Relaxed point defects in Ga3Li3As4O12 (P21212)

Each is one defect in a periodic cell, named by the atoms that it adds and removes. Nearby atoms may have rearranged, and its site needn't be the most stable one. Unless it was free, the lattice is the bulk crystal's, which may come from another functional.

One Ga vacancy (As16Ga11Li12O48, net moment 1 μB), relaxed in r2SCAN:
87
Lattice="-5.9648 0 7.7018 5.9648 0 7.7018 0 14.0578 15.4036" pbc="T T T"
As -1.258 1.456 3.644
Li -0.319 3.944 5.403
O 0.346 2.252 5.945
Li -2.838 0.169 6.26
As 1.788 2.082 6.693
O 1.829 0.651 7.667
O 2.176 3.356 7.725
O -3.879 1.011 7.864
O -2.128 4.081 8.812
Ga 3.023 0.062 8.987
Li -3.332 2.653 9.081
Li -0.068 7.013 9.063
Li 2.65 3.247 9.665
O 3.614 1.534 9.889
O -0.344 8.579 10.173
O -2.703 1.31 10.349
Ga -1.665 4.511 10.542
O -0.154 5.579 10.453
As 1.396 5.661 11.339
O 5.036 3.202 11.353
O 1.88 3.942 11.391
O -3.161 4.995 11.48
As -1.541 8.35 11.452
O -1.136 3.052 11.559
As -1.704 1.438 11.804
O 3.448 1.534 12.584
Ga 2.662 3.169 12.91
O -0.444 8.423 12.853
Li -0.097 3.836 13.025
O 0.741 5.644 13
Li 0.409 10.148 13.146
O -2.971 1.535 13.215
O 3.822 4.275 13.81
O 1.154 2.706 13.853
Ga 0.029 7.039 13.954
O -0.988 11.153 14.049
O 2.096 9.986 14.085
O -1.225 3.734 14.421
O -1.242 6.399 15.122
As 0.506 1.843 15.233
As -2.171 4.864 15.169
As 3.409 5.26 15.228
O 4.899 6.216 15.271
O -4.863 7.75 15.333
O 0.945 7.888 15.311
As -3.451 8.821 15.428
As 2.444 8.822 15.399
As -0.459 12.199 15.378
O 0.779 3.017 16.558
Li -0.214 7.092 16.742
O -3.988 9.961 16.685
O 1.981 9.801 16.795
O -0.85 11.166 16.771
O -2.005 4.613 16.889
Ga -0.345 4.077 17.544
Ga 0.372 10.092 17.645
Li 3.342 10.932 17.593
Li -2.611 11.017 17.611
O 2.27 12.575 17.74
O 0.501 5.664 17.862
O -0.529 8.523 17.996
As 1.587 6.255 19.146
O 3.946 10.061 19.249
O 0.896 10.911 19.226
O -5.004 11.084 19.177
As -1.715 8.407 19.314
O -2.094 10.143 19.348
As 1.312 12.63 19.259
O 2.644 12.468 20.425
O -3.364 12.649 20.537
O 0.658 5.693 20.588
O -0.62 8.427 20.729
Ga 3.405 10.834 20.836
Li 0.348 10.1 20.939
Ga -2.599 11.008 20.913
Ga 0.026 7.005 21.715
O 2.133 9.817 21.691
Li 3.002 13.764 21.69
O -0.997 11.277 21.782
As -0.464 12.324 23.116
O 4.058 13.215 23.156
O -1.885 13.376 23.221
O -0.877 11.271 24.495
Ga -3.037 13.998 24.516
Ga 0.413 10.236 25.313
O 2.457 12.781 25.514
As 1.39 12.814 26.951
